Relaxed surfaces of LaSb3O9 (P21/m)

Miller indices refer to the conventional cell with roughly a = 5.4 Å, b = 7.6 Å, c = 8.2 Å, beta = 92.5°. A slab's termination, or an adsorbate's site, needn't be the most stable one. Unless it was free, the lattice is the bulk crystal's, which may come from another functional.

A (10-2) slab (8 La, 72 O and 24 Sb atoms), relaxed in r2SCAN:
104
Lattice="7.5526 0 0 0 13.3148 0 0 0 28.4156" pbc="T T F"
O 4.163 4.17 7.824
O 7.166 4.17 7.824
O 0.197 1.004 8.097
O 3.579 1.004 8.097
La 5.664 2.431 8.352
O 5.664 8.536 8.707
O 1.888 12.18 8.723
O 0.41 7.097 8.787
O 3.367 7.097 8.787
O 4.223 10.79 8.947
O 7.106 10.79 8.947
O 5.664 13.082 8.989
Sb 0.044 12.668 9.083
Sb 3.733 12.668 9.083
O 1.888 4.72 9.215
La 1.888 2.259 9.331
Sb 3.789 5.249 9.319
Sb 7.54 5.249 9.319
Sb 3.806 8.912 9.264
Sb 7.523 8.912 9.264
O 1.888 9.367 9.266
O 5.664 5.783 9.796
O 4.063 3.316 10.248
O 7.266 3.316 10.248
O 0.372 0.347 10.702
O 3.404 0.347 10.702
O 4.176 8.679 11.155
O 7.153 8.679 11.155
O 0.262 5.599 11.334
O 3.514 5.599 11.334
O 1.888 3.255 11.81
La 5.664 6.666 12.062
Sb 3.808 3.617 12.186
Sb 7.521 3.617 12.186
O 0.403 11.421 12.223
O 3.373 11.421 12.223
O 5.664 4.283 12.34
O 5.664 12.869 12.338
Sb 0.007 0.031 12.635
Sb 3.77 0.031 12.635
O 1.888 9.011 12.588
Sb 0.034 9.672 12.815
Sb 3.742 9.672 12.815
O 4.219 1.909 12.88
O 7.11 1.909 12.88
La 1.888 6.465 12.989
O 1.888 0.315 13.091
O 5.664 10.015 13.192
O 4.04 7.765 13.614
O 7.289 7.765 13.614
O 0.339 4.73 13.798
O 3.437 4.73 13.798
O 4.116 13.019 14.618
O 7.213 13.019 14.618
O 0.264 9.984 14.801
O 3.513 9.984 14.801
O 1.888 7.734 15.223
O 5.664 4.12 15.324
La 5.664 11.284 15.427
O 0.443 2.525 15.535
O 3.333 2.525 15.535
Sb 3.81 8.077 15.601
Sb 7.519 8.077 15.601
Sb 3.783 4.403 15.78
Sb 7.546 4.403 15.78
O 5.664 8.738 15.827
O 1.888 0.151 16.075
O 1.888 4.88 16.078
Sb 0.032 0.817 16.229
Sb 3.745 0.817 16.229
O 4.179 6.328 16.193
O 7.149 6.328 16.193
La 1.888 11.083 16.353
O 5.664 1.179 16.605
O 4.038 12.151 17.082
O 7.291 12.151 17.082
O 0.399 9.07 17.26
O 3.377 9.07 17.26
O 4.148 4.088 17.714
O 7.181 4.088 17.714
O 0.286 1.118 18.168
O 3.49 1.118 18.168
O 1.888 11.966 18.62
La 5.664 2.175 19.084
Sb 0.013 12.5 19.096
Sb 3.763 12.5 19.096
O 5.664 8.382 19.15
Sb 0.03 8.837 19.152
Sb 3.746 8.837 19.152
O 5.664 13.029 19.201
Sb 3.82 5.081 19.332
Sb 7.509 5.081 19.332
O 1.888 4.667 19.427
O 0.447 6.959 19.468
O 3.33 6.959 19.468
O 4.186 10.653 19.629
O 7.143 10.653 19.629
O 5.664 5.569 19.692
O 1.888 9.213 19.708
La 1.888 2.003 20.063
O 3.973 3.431 20.319
O 7.356 3.431 20.319
O 0.387 0.265 20.592
O 3.389 0.265 20.592

A (102) slab (8 La, 72 O and 24 Sb atoms), relaxed in r2SCAN:
104
Lattice="7.5526 0 0 0 14.0878 0 0 0 28.0128" pbc="T T F"
O 0.252 13.901 7.809
O 3.525 13.901 7.809
O 1.888 5.993 8.158
O 4.14 7.525 8.427
O 7.189 7.525 8.427
O 0.222 3.743 8.609
O 3.555 3.743 8.609
La 1.888 1.666 8.703
O 5.664 5.269 8.774
O 5.664 9.816 8.784
Sb 0.117 5.669 8.905
Sb 3.659 5.669 8.905
O 1.888 8.974 9.1
Sb 3.843 9.229 9.32
Sb 7.486 9.229 9.32
Sb 3.81 13.149 9.492
Sb 7.519 13.149 9.492
La 5.664 2.95 9.585
O 0.32 11.129 9.806
O 3.457 11.129 9.806
O 5.664 12.729 9.948
O 1.888 13.28 9.895
O 4.028 1.087 9.982
O 7.301 1.087 9.982
O 0.423 5.8 10.758
O 3.353 5.8 10.758
O 4.255 8.614 11.059
O 7.073 8.614 11.059
O 1.888 1.578 11.351
O 4.168 3.152 11.618
O 7.161 3.152 11.618
O 0.139 13.269 11.65
O 3.637 13.269 11.65
La 1.888 11.554 11.901
Sb 0.045 1.271 11.968
Sb 3.731 1.271 11.968
O 5.664 5.395 12.103
O 5.664 0.806 12.225
Sb 3.778 4.918 12.467
Sb 7.55 4.918 12.467
O 1.888 9.032 12.505
La 5.664 12.475 12.655
O 1.888 4.466 12.773
Sb 3.811 8.561 12.909
Sb 7.518 8.561 12.909
O 4.046 10.572 13.074
O 7.283 10.572 13.074
O 0.379 6.719 13.35
O 3.397 6.719 13.35
O 5.664 8.245 13.498
O 0.485 1.155 13.797
O 3.292 1.155 13.797
O 4.261 4.185 14.216
O 7.068 4.185 14.216
O 1.888 11.184 14.515
O 4.155 12.709 14.663
O 7.173 12.709 14.663
O 0.27 8.856 14.939
O 3.507 8.856 14.939
Sb 0.035 10.867 15.104
Sb 3.741 10.867 15.104
O 5.664 0.875 15.24
La 1.888 6.954 15.358
Sb 0.002 0.422 15.545
Sb 3.774 0.422 15.545
O 5.664 10.397 15.507
O 1.888 4.534 15.787
O 1.888 14.034 15.909
Sb 3.821 4.07 16.045
Sb 7.508 4.07 16.045
La 5.664 7.875 16.111
O 0.392 2.189 16.394
O 3.385 2.189 16.394
O 3.916 6.16 16.362
O 7.413 6.16 16.362
O 5.664 3.763 16.662
O 0.479 10.815 16.953
O 3.297 10.815 16.953
O 4.199 13.628 17.255
O 7.13 13.628 17.255
O 0.252 4.254 18.031
O 3.525 4.254 18.031
O 5.664 6.149 18.118
O 1.888 6.7 18.065
O 4.096 8.3 18.207
O 7.233 8.3 18.207
La 1.888 2.391 18.428
Sb 0.034 6.279 18.52
Sb 3.743 6.279 18.52
Sb 0.067 10.2 18.693
Sb 3.709 10.2 18.693
O 5.664 10.455 18.913
Sb 3.894 13.76 19.108
Sb 7.435 13.76 19.108
O 1.888 0.072 19.239
O 1.888 9.612 19.229
La 5.664 3.674 19.31
O 3.998 1.597 19.403
O 7.331 1.597 19.403
O 0.364 11.904 19.585
O 3.412 11.904 19.585
O 5.664 13.435 19.855
O 4.028 5.528 20.203
O 7.301 5.528 20.203

A (12-1) slab (8 La, 72 O and 24 Sb atoms), relaxed in r2SCAN:
104
Lattice="9.489 0 0 -3.5458 12.0458 0 0 0 28.7065" pbc="T T F"
O 3.02 8.123 8.051
O 1.865 5.177 8.159
O 5.22 11.192 8.173
O 1.5 1.085 8.999
O 0.502 7.098 9.138
Sb 2.6 6.624 9.156
La 3.035 9.966 9.219
O 7.296 5.974 9.273
Sb 9.066 0.495 9.371
O 6.94 0.591 9.458
O 0.784 9.955 9.511
O 4.537 6.419 9.589
La -0.2 4.966 9.667
O 4.641 1.969 10.057
O 8.647 2.303 10.112
Sb 6.204 7.231 10.17
Sb 2.906 1.203 10.298
O -1.818 8.575 10.253
Sb 0.115 8.444 10.476
Sb 6.556 2.074 10.626
O 2.082 5.193 10.619
O 2.261 7.992 10.702
O 5.139 8.951 10.659
O 5.797 11.838 11.15
O -0.828 11.63 11.171
O 6.856 3.83 11.313
O 2.071 2.461 11.447
O -0.153 6.697 11.72
O 4.322 4.442 11.957
O 6.211 6.591 11.961
O 3.409 10.464 12.015
Sb 2.459 4.284 12.25
O 0.403 9.407 12.227
Sb 5.427 10.093 12.229
O 7.019 1.227 12.279
O 0.418 4.127 12.452
La -0.078 1.786 12.717
O -2.26 10.044 12.792
Sb 5.957 4.923 12.898
La 2.464 8.257 13.005
Sb -0.549 10.935 13.025
O 1.113 12.038 13.032
O 2.073 5.879 13.364
Sb -0.034 5.837 13.49
O 4.874 8.686 13.501
Sb 2.944 11.759 13.5
O 2.032 0.556 13.703
O 5.012 11.558 13.652
O 7.677 5.219 13.757
O 5.729 3.247 13.879
O 2.708 3.342 14.03
O 5.008 5.998 14.296
O 0.361 7.543 14.41
O 2.661 10.199 14.677
O -0.36 10.294 14.827
O -2.308 8.322 14.949
O 6.882 0.939 15.003
O 0.357 1.983 15.054
Sb 2.425 1.782 15.206
O 0.495 4.855 15.206
Sb 5.403 7.704 15.216
O 3.296 7.662 15.343
O 4.256 1.503 15.674
Sb 5.918 2.606 15.681
La 2.905 5.284 15.702
Sb -0.588 8.618 15.809
O 7.629 3.496 15.915
La 5.447 11.755 15.99
O 4.951 9.413 16.254
O 1.896 0.268 16.428
Sb -0.058 3.448 16.477
O 4.966 4.134 16.479
Sb 2.91 9.257 16.457
O 1.961 3.077 16.692
O -0.842 6.95 16.745
O 1.047 9.098 16.75
O 5.522 6.844 16.986
O 3.298 11.08 17.259
O -1.487 9.711 17.394
O 6.197 1.911 17.536
O -0.428 1.703 17.557
O 0.23 4.59 18.048
O 3.108 5.549 18.005
O 3.287 8.348 18.087
Sb -1.187 11.467 18.08
Sb 5.254 5.097 18.231
Sb 6.009 0.292 18.409
O 7.187 4.966 18.454
Sb -0.835 6.31 18.537
O -3.278 11.238 18.594
O 0.728 11.572 18.649
La 5.569 8.575 19.039
O 0.832 7.122 19.118
O 1.975 0.904 19.249
O 4.585 3.586 19.195
Sb -0.151 1 19.335
O -1.927 7.567 19.434
La 2.334 3.575 19.487
O 4.867 6.443 19.568
Sb 2.77 6.916 19.551
O 7.414 0.41 19.707
O 0.149 2.349 20.534
O 3.504 8.364 20.547
O 2.349 5.418 20.655

A (11-1) slab (6 La, 54 O and 18 Sb atoms), relaxed in r2SCAN with the first 30 atoms held:
78
Lattice="9.3748 0 0 -3.0078 8.9997 0 0 0 27.7141" pbc="T T F"
O 2.618 0.534 11.806
O 1.6 3.352 11.923
O 3.646 5.364 12.015
O -2.694 8.128 11.966
Sb -1.864 6.213 12.248
O -0.866 4.614 12.333
Sb 4.474 0.926 12.426
O 1.81 7.847 12.389
La 4.332 7.685 12.697
O 4.15 2.75 12.782
O -0.535 1.942 12.987
O 6.32 0.941 13.102
Sb 2.794 4.067 13.312
O -0.732 7.193 13.523
O 6.123 6.193 13.638
O 1.438 5.384 13.843
La 1.256 0.449 13.928
O 3.778 0.287 14.236
Sb 1.115 7.208 14.198
O 6.455 3.52 14.291
Sb 7.452 1.921 14.377
O 1.943 2.77 14.61
O 8.283 0.006 14.659
O 3.989 4.782 14.702
O 2.97 7.6 14.819
Sb 5.836 5.084 15.305
O -0.672 2.567 15.791
O -1.691 5.385 15.909
O 6.398 1.162 15.952
O 0.355 7.398 16
O 1.874 2.943 7.291
O 0.385 5.867 7.844
O 2.958 7.824 7.757
O 6.705 3.563 8.286
Sb 1.304 4.273 8.356
O 4.994 5.984 8.456
La 7.462 5.648 8.588
Sb 4.579 8.003 8.662
O 7.355 0.921 8.823
O 6.496 8.065 8.928
O -0.329 8.968 8.996
O 2.488 5.243 9.534
La 1.384 7.597 9.479
Sb 6.196 2.29 9.581
O -0.111 4.079 9.683
O 4.536 3.326 9.931
Sb 4.349 5.216 10.186
Sb -1.633 8.893 10.342
O 0.333 1.483 10.359
O 3.952 7.333 10.388
O 5.202 0.842 10.567
O -0.917 6.927 10.609
O 6.209 5.559 10.84
O 7.245 2.725 11.077
Sb -0.233 3.059 11.361
O 1.556 0.877 16.228
Sb 4.249 8.264 16.199
Sb 1.143 2.972 16.381
O 5.103 6.577 16.411
La 4.058 0.678 16.672
O 1.023 4.83 16.748
O 5.61 3.98 16.945
O 3.011 2.95 17.126
Sb -0.529 5.976 17.311
O 8.396 0.128 17.648
O 2.834 8.121 17.611
O -1.909 7.299 17.86
Sb 0.997 0.206 17.97
La 7.463 2.586 18.116
O 0.553 2.188 18.187
Sb 4.209 3.905 18.222
O -1.192 4.574 18.455
O 2.768 0.408 18.596
O 0.663 6.575 18.832
O 5.143 2.593 19.136
O 3.527 5.419 19.086
Sb 2.427 7.057 19.184
O 2.987 7.888 20.675

A (121) slab (8 La, 72 O and 24 Sb atoms), relaxed in r2SCAN with the first 44 atoms held:
104
Lattice="10.0316 0 0 3.354 11.6548 0 0 0 28.2662" pbc="T T F"
O 3.611 0.129 11.818
O 9.444 3.961 11.998
Sb 6.935 1.301 12.162
O 1.382 1.879 12.246
O 5.596 6.671 12.17
Sb 3.596 7.077 12.222
O 12.019 8.135 12.611
La 12.863 10.504 12.607
Sb 3.354 1.866 12.695
Sb 10.047 7.694 12.695
La 7.231 4.884 12.783
O 8.075 7.252 12.779
O 5.326 1.854 13.144
Sb 9.805 2.431 13.228
Sb 6.466 8.31 13.168
O 4.466 8.716 13.22
O 10.65 11.427 13.392
O 7.805 2.549 13.62
O 3.097 3.604 13.572
O 10.374 6.132 13.846
O 6.965 9.93 13.996
O 3.468 6.381 14.057
O 9.933 0.732 14.209
O 9.79 8.838 14.27
O 3.027 0.981 14.421
O 5.596 4.564 14.646
O 10.304 3.509 14.694
O 6.105 7.341 14.874
Sb 3.596 4.681 15.038
O 12.289 10.052 15.046
O 8.075 5.259 15.122
Sb 10.289 10.457 15.099
La 6.17 2.229 15.483
O 8.68 11.516 15.487
Sb 10.047 5.247 15.571
Sb 6.708 11.074 15.571
La 3.892 8.264 15.659
O 4.736 10.632 15.655
Sb 9.805 0.036 16.044
O 1.987 5.234 16.021
O 7.805 0.441 16.096
Sb 6.466 5.812 16.104
O 3.957 3.152 16.268
O 9.79 6.984 16.448
O 6.383 3.508 7.796
O 10.697 9.423 8.291
O 11.906 8.67 8.475
O 13.148 11.459 8.452
O 3.808 5.741 8.708
O 5.234 9.333 8.816
O 2.669 0.505 9.138
O 9.063 3.424 9.264
Sb 3.36 9.801 9.326
Sb 7.058 3.805 9.44
O 8.103 10.129 9.355
La 5.745 7.154 9.535
La 0.712 1.462 9.639
O 1.511 4.108 9.681
Sb 3.523 4.472 10.048
Sb 9.929 10.149 10.013
O 7.95 5.503 10.133
O 5.516 4.782 10.347
Sb 6.412 10.708 10.272
Sb 9.89 4.87 10.359
O 3.768 8.038 10.515
O 6.378 0.342 10.588
O 11.83 10.227 10.563
O 4.393 10.804 10.803
O 3.646 2.739 10.871
O 10.322 6.607 10.994
O 6.951 2.96 11.172
O 6.507 8.978 11.265
O 2.912 5.452 11.563
O 9.515 9.177 11.583
O 8.937 1.209 11.778
O 4.496 5.926 16.517
O 7.208 9.446 16.522
O 10.188 9.7 16.962
O 10.358 1.541 17.055
O 6.596 4.087 17.078
O 9.572 4.289 17.187
O 3.177 0.464 17.27
O 2.478 7.934 17.545
O 12.871 10.56 17.608
O 6.887 6.752 17.717
Sb 3.633 2.234 17.922
Sb 10.434 7.937 17.979
O 5.513 1.622 18.144
Sb 6.931 8.601 18.16
O 5.123 9.109 18.335
O 7.937 2.119 18.497
Sb 9.953 2.893 18.462
O 2.068 3.044 18.578
La 2.889 5.709 18.735
La 10.925 11.406 18.702
Sb 6.453 3.369 18.903
O 4.493 3.735 19.01
O 10.808 6.351 18.967
O 8.604 8.618 18.998
Sb 3.147 9.177 19.183
O 11.13 9.129 19.368
O 3.583 7.525 19.986
O 12.931 10.772 20.147
O 7.089 4.234 20.356

A (120) slab (8 La, 72 O and 24 Sb atoms), relaxed in r2SCAN with the first 39 atoms held:
104
Lattice="8.0307 0 0 -0.6595 13.416 0 0 0 28.3161" pbc="T T F"
O 5.902 2.966 11.904
O 3.373 3.571 12.209
O 7.728 0.938 12.384
O 0.502 3.619 12.479
La 4.203 1.245 12.592
Sb 5.145 4.649 12.578
Sb 4.815 11.312 12.644
Sb 1.567 11.599 12.743
Sb 1.896 4.846 12.809
La 2.839 8.25 12.795
O 6.54 5.876 12.908
O 7.344 8.556 13.003
O 3.668 5.924 13.177
O 1.14 6.529 13.483
O 3.339 12.337 13.611
O 6.21 12.068 13.665
O 4.558 9.759 13.823
O 1.664 10.096 14.052
O 0.81 12.842 14.062
Sb 7.701 0.33 14.254
Sb 7.371 7.038 14.254
O 5.902 1.234 14.446
O 5.048 3.981 14.456
O 2.154 4.317 14.685
O 0.502 2.009 14.843
O 3.373 1.74 14.897
O 5.572 7.548 15.025
O 3.043 8.153 15.33
O 7.398 5.521 15.505
O 0.172 8.201 15.6
La 3.873 5.827 15.713
Sb 4.815 9.231 15.699
Sb 5.145 2.478 15.765
Sb 1.896 2.765 15.864
Sb 1.567 9.428 15.93
La 2.509 12.832 15.916
O 6.21 10.458 16.029
O 7.014 13.138 16.124
O 3.339 10.506 16.298
O 1.46 4.301 8.272
O 2.78 9.256 8.285
O 6.503 5.753 8.423
O 5.578 12.378 8.366
O 0.846 7.033 8.522
O 3.714 6.409 8.593
O 5.931 8.552 8.572
O 0.293 13.158 8.55
La 4.514 10.445 9.129
Sb 0.224 5.35 9.222
O 6.928 9.452 9.161
O 3.097 12.53 9.184
Sb 2.399 7.77 9.317
Sb 5.451 0.17 9.524
La 3.239 3.88 9.517
Sb 5.384 6.819 9.596
Sb 2.217 0.269 9.715
O 6.779 1.494 9.743
O 3.959 1.506 9.831
O 7.31 4.021 10.135
O 1.501 2.071 10.371
O 3.968 7.987 10.577
O 4.831 5.288 10.735
O 6.893 7.245 10.71
O 1.755 5.5 10.803
O 1.319 8.486 10.851
Sb 7.732 2.443 11.175
Sb 7.443 9.103 11.168
O 5.702 10.157 11.332
O 4.782 12.904 11.375
O 0.215 10.876 11.586
O 1.785 13.214 11.605
O 3.095 10.635 11.769
O 0.81 11.16 16.554
O 6.56 3.133 16.833
O 3.648 3.434 16.766
O 4.887 0.905 16.942
O 1.952 1.216 17.141
O 1.105 3.916 17.227
Sb 7.373 4.899 17.318
Sb 7.078 11.63 17.349
O 5.577 5.68 17.55
O 4.763 8.382 17.486
O 1.676 8.893 17.848
O 3.051 6.159 17.92
O 0.137 6.573 17.88
O 5.259 12.23 18.39
O 6.967 10.303 18.68
O 2.661 12.714 18.722
Sb 4.978 0.431 18.776
Sb 1.661 7.238 18.838
O -0.17 12.833 18.847
Sb 1.868 0.666 18.974
Sb 4.786 6.715 19.038
O 7.34 4.175 19.174
La 2.658 4.103 19.326
La 4.863 9.845 19.267
O 3.553 1.65 19.524
O 6.273 1.309 19.835
O 3.285 7.935 19.779
O 5.949 7.883 19.925
O 1.024 2.06 20.048
O 4.499 5.126 20.058
O 1.494 5.876 20.162
Sb 7.238 2.882 20.527

A (22-1) slab (10 La, 90 O and 30 Sb atoms), relaxed in r2SCAN with the first 51 atoms held:
130
Lattice="9.3748 0 0 -2.7254 16.4559 0 0 0 26.5223" pbc="T T F"
La 4.615 13.399 11.223
O -0.81 5.473 11.267
Sb 7.734 7.4 11.458
Sb 1.748 15.638 11.504
O 1.6 1.658 11.603
O 6.737 8.972 11.762
O 1.721 10.889 11.778
O 6.406 11.723 11.775
O 2.225 8.166 11.889
O -0.449 12.721 11.905
O 3.646 3.588 12.179
O 3.595 15.489 12.163
O 8.84 0.032 12.294
O 4.15 0.866 12.291
O 8.509 2.783 12.307
O 4.271 10.097 12.466
Sb 7.511 4.355 12.611
Sb 1.397 12.573 12.565
O 6.681 6.282 12.802
La -1.469 14.812 12.845
O -0.389 7.684 12.986
Sb 2.794 2.015 13.124
O 1.81 5.907 13.144
Sb 6.119 10.243 13.124
O 1.053 14.58 13.104
O 3.253 12.803 13.262
La 4.332 5.675 13.403
O 5.557 14.205 13.447
Sb 4.727 16.131 13.638
Sb 1.466 7.914 13.683
O -1.408 10.39 13.783
O 6.455 1.248 13.941
O 1.438 3.165 13.958
O 6.123 3.999 13.955
O 1.943 0.442 14.069
O -0.732 4.997 14.085
O 3.313 7.765 14.343
O 0.638 12.32 14.359
O 5.832 8.764 14.473
O 1.143 9.598 14.47
O 5.501 11.515 14.487
O 3.989 2.373 14.645
Sb 1.115 4.848 14.745
Sb 4.503 13.087 14.791
La 7.623 7.088 15.025
O 3.673 15.014 14.981
O 5.978 16.416 15.166
Sb 5.836 2.519 15.304
O 0.771 6.856 15.284
Sb -0.214 10.747 15.304
O -1.198 14.639 15.324
O 1.94 2.411 6.967
O -0.409 9.255 7.281
O 5.999 0.081 7.415
La 2.093 14.672 7.885
O -0.068 15.572 7.895
O 6.876 2.795 8.078
O 0.486 5.085 8.314
Sb 4.62 11.529 8.285
Sb 1.367 3.392 8.358
O 3.922 13.333 8.365
O 2.898 6.847 8.8
Sb 6.141 1.247 8.886
La 7.571 4.697 8.896
O 5.068 5.03 8.85
Sb 0.128 9.377 8.997
O 6.353 11.997 9.032
O -0.569 13.265 9.096
Sb -1.169 15.158 9.342
O 1.969 9.56 9.362
O 0.385 0.213 9.502
Sb 4.627 6.886 9.522
O 4.558 2.166 9.552
O -0.028 2.916 9.632
O 2.572 4.008 9.741
O 2.438 16.068 9.748
O 6.589 6.907 9.857
O -0.253 7.783 10.077
O 4.517 8.712 10.08
O 3.852 11.347 10.099
O -0.797 10.501 10.193
O 7.324 1.104 10.371
Sb 4.424 3.864 10.392
Sb -1.632 12.213 10.38
La 1.522 6.081 10.533
O 6.936 14.124 10.624
O -0.131 15.518 10.918
Sb -0.224 1.473 10.969
O 6.288 4.028 11.045
Sb 3.108 9.767 10.995
O 2.098 13.676 10.97
O 4.053 5.841 11.071
O 3.001 5.045 15.364
O 5.213 6.467 15.719
Sb 4.478 8.369 15.838
La 1.319 14.377 15.77
Sb 1.166 0.146 15.877
O 7.658 2.883 15.852
O 3.512 10.018 15.901
O -0.963 9.151 16.216
O -1.64 11.797 16.178
O 3.125 12.724 16.178
O 5.644 13.574 16.416
O 3.019 0.027 16.535
O 0.347 4.438 16.471
O 5.618 1.081 16.623
O 1.031 1.87 16.679
O 5.259 3.788 16.777
Sb -1.784 13.592 16.843
O 0.926 11.002 16.902
Sb 4.047 5.229 16.994
O 5.709 9.031 17.24
O 3.363 7.533 17.345
Sb 2.777 11.116 17.255
Sb 8.825 2.779 17.352
La 4.666 15.773 17.36
O 7.929 6.937 17.541
O -2.24 15.481 17.461
O -0.05 13.654 17.554
Sb 4.225 0.632 17.916
Sb 7.481 8.77 17.886
O 2.369 15.394 17.972
O 2.616 4.816 18.134
O 8.081 1.24 18.159
O 4.384 6.817 18.169
La 0.63 5.842 18.342
O -0.476 3.969 18.813
O 3.399 11.249 18.936
O 3.693 1.714 19.247
O -1.298 9.424 19.458

A (12-1) slab (8 La, 72 O and 24 Sb atoms), relaxed in r2SCAN:
104
Lattice="9.489 0 0 -3.5458 12.0458 0 0 0 28.1608" pbc="T T F"
O 3.334 7.723 7.86
O 4.799 11.151 7.888
O 4.689 8.203 8.134
O 1.012 1.121 8.688
O 0.713 6.785 8.822
O 7.07 5.969 8.885
O 0.852 9.612 9.012
Sb 8.774 0.47 9.067
La 3.128 9.951 9.117
Sb 2.622 6.54 9.352
O 6.723 0.47 9.46
Sb 2.927 1.116 9.597
La -0.711 4.864 9.731
O 4.42 6.073 9.721
O 8.328 2.347 9.818
Sb 6.006 7.272 9.798
O -1.844 8.471 9.76
O 2 4.828 10.022
Sb 0.041 8.318 10.125
O 4.617 2.25 10.344
O 5.084 8.929 10.52
Sb 6.445 2.089 10.557
O 2.264 7.928 10.622
O -0.847 11.7 10.839
O 5.625 11.743 10.829
O 2.054 2.352 10.991
O 6.863 3.901 11.205
O -0.212 6.631 11.339
O 6.293 6.599 11.601
Sb 2.437 4.085 11.827
O 0.356 9.355 11.787
O 3.357 10.445 11.847
O 4.228 4.635 11.857
O 0.357 4.075 12.048
Sb 5.384 10.102 12.051
O 7.099 1.305 12.175
La 0.103 1.619 12.317
O -2.273 9.993 12.454
Sb -0.562 10.925 12.608
Sb 5.964 4.991 12.661
O 1.14 11.971 12.75
O 2.029 5.825 12.865
La 2.322 8.375 12.973
Sb -0.007 5.75 13.169
O 4.799 8.706 13.311
Sb 2.955 11.826 13.284
O 2.065 0.508 13.371
O 5.033 11.566 13.442
O 7.685 5.301 13.521
O 2.586 3.237 13.627
O 5.595 3.409 13.794
O 5.05 6.093 14.082
O 0.319 7.448 14.079
O -0.226 10.132 14.366
O 2.783 10.304 14.533
O -2.316 8.24 14.639
O 0.336 1.975 14.719
O 6.85 0.987 14.79
O 0.57 4.835 14.849
Sb 2.414 1.715 14.877
Sb 5.376 7.791 14.991
La 3.047 5.166 15.188
O 3.34 7.716 15.296
O 4.229 1.57 15.411
Sb -0.595 8.55 15.5
Sb 5.931 2.616 15.553
O 7.642 3.548 15.707
La 5.266 11.922 15.844
O 1.816 0.19 15.986
Sb -0.015 3.439 16.11
O 5.012 9.466 16.112
O 2.012 3.096 16.314
O 1.141 8.906 16.304
Sb 2.933 9.456 16.334
O 5.013 4.186 16.374
O -0.924 6.942 16.559
O 5.581 6.909 16.821
O -1.494 9.64 16.955
O 3.315 11.189 17.17
O -0.256 1.798 17.332
O 6.216 1.841 17.322
O 3.105 5.613 17.539
O 0.285 4.612 17.641
Sb -1.076 11.452 17.604
O 0.752 11.291 17.817
Sb 5.328 5.223 18.036
O 3.369 8.713 18.139
O -2.959 11.194 18.343
O 7.213 5.07 18.401
Sb -0.637 6.269 18.363
O 0.949 7.468 18.44
La 6.08 8.677 18.43
Sb 5.988 0.38 18.564
O 2.191 1.025 18.701
Sb 2.747 7.001 18.809
La 2.241 3.59 19.044
Sb 0.141 1.025 19.094
O 4.517 3.929 19.149
O 4.656 6.756 19.339
O -1.701 7.572 19.276
O 7.903 0.374 19.473
O 0.68 5.337 20.026
O 0.57 2.39 20.273
O 2.035 5.818 20.301

A (122) slab (10 La, 90 O and 30 Sb atoms), relaxed in r2SCAN with the first 50 atoms held:
130
Lattice="11.0242 0 0 4.6938 12.5854 0 0 0 27.5177" pbc="T T F"
Sb 12.193 11.846 11.61
Sb 9.791 5.526 11.661
O 13.421 10.219 11.701
O 2.267 4.417 11.798
O 9.508 7.466 11.792
O 10.715 3.745 12.038
O 2.731 0.001 12.15
O 6.681 0.931 12.242
O 6.683 7.537 12.303
La 11.799 8.357 12.32
O 6.529 3.791 12.356
O 4.731 11.649 12.427
O 4.45 5.978 12.738
O 10.943 10.705 12.667
La 10.205 1.412 12.774
O 4.297 2.232 12.791
O 4.299 8.838 12.852
O 8.249 9.768 12.944
O 11.289 6.024 13.057
O 1.472 2.303 13.302
O 8.712 5.352 13.296
Sb 12.212 4.243 13.433
O 13.277 12.136 13.393
Sb 14.505 10.508 13.484
Sb 3.023 1.088 13.759
Sb 5.37 7.38 13.759
Sb 7.259 4.252 14.034
O 8.487 2.625 14.124
Sb 9.551 10.518 14.085
O 13.051 9.409 14.222
O 9.267 12.457 14.216
O 10.474 8.737 14.461
O 2.491 4.992 14.574
La 6.865 0.763 14.744
O 6.44 5.923 14.665
O 6.443 12.529 14.727
O 6.289 8.783 14.78
O 10.821 4.055 14.851
O 6.009 3.111 15.091
La 9.965 6.404 15.198
O 4.056 7.223 15.215
O 4.21 10.969 15.162
O 10.389 1.244 15.276
O 3.315 2.174 15.368
O 11.049 11.015 15.48
O 12.256 7.295 15.726
O 8.472 10.343 15.72
O 8.343 4.542 15.817
Sb 9.571 2.914 15.908
Sb 11.972 9.234 15.856
O 5.789 5.916 7.468
O 4.341 1.555 7.675
O 7.572 3.948 7.696
O 9.672 11.116 7.924
La 5.311 3.725 7.98
O 10.749 8.143 8.075
O 5.456 8.919 8.23
O 8.729 1.409 8.258
O 11.612 1.746 8.297
O 13.702 7.996 8.275
Sb 6.145 7.272 8.672
Sb 4.244 0.092 8.829
Sb 10.52 9.771 9.102
Sb 8.374 3.183 9.186
O 2.557 5.305 9.207
Sb 12.373 7.067 9.203
Sb 10.267 0.789 9.285
O 7.221 12.087 9.309
O 4.593 11.533 9.516
O 7.734 7.582 9.666
O 6.658 2.565 9.805
La 1.244 3.306 9.843
O 11.372 11.432 9.869
La 3.871 9.214 9.954
O 9.937 2.652 10.11
O 11.103 5.789 10.058
O 4.907 6.834 10.095
O 11.914 8.855 10.118
O 4.641 0.957 10.447
O 4.527 3.89 10.379
O 8.501 4.821 10.36
O 9.124 9.825 10.376
O 8.936 0.364 10.834
O 0.633 1.037 10.827
O 6.359 9.89 10.884
Sb 3.665 5.595 11.027
O 13.465 7.166 10.986
Sb 6.129 11.817 10.971
Sb 5.557 2.396 11.417
Sb 7.88 8.67 11.369
Sb 2.86 6.09 16.148
Sb 5.183 12.365 16.101
Sb 4.61 2.943 16.547
O 8.298 7.594 16.532
Sb 7.075 9.166 16.49
O 4.381 4.87 16.633
O 5.412 1.138 16.69
O 8.134 1.811 16.683
O 1.405 1.218 17.071
O 12.639 4.935 17.141
O 6.212 10.87 17.138
O 13.262 9.94 17.158
O 9.85 5.905 17.4
O 5.832 7.926 17.422
O 11.827 12.109 17.407
O 10.661 8.971 17.459
O 10.392 3.328 17.648
La 6.868 5.547 17.563
La 9.496 11.455 17.675
O 15.105 12.196 17.713
O 3.005 7.179 17.851
O 6.146 3.228 18.002
Sb 6.802 1.386 18.233
O 3.518 2.673 18.209
Sb 9.39 7.693 18.315
O 8.183 9.455 18.311
Sb 13.39 11.577 18.331
Sb 11.243 4.989 18.416
Sb 1.801 2.083 18.689
Sb 4.594 7.489 18.846
O 5.458 0.429 19.221
O 8.062 6.764 19.243
O 8.341 0.766 19.26
O 5.284 5.842 19.288
O 11.015 6.618 19.442
La 5.429 11.036 19.538
O 12.091 3.644 19.594
O 1.705 0.62 19.843
O 14.191 10.812 19.822
O 4.951 8.845 20.05
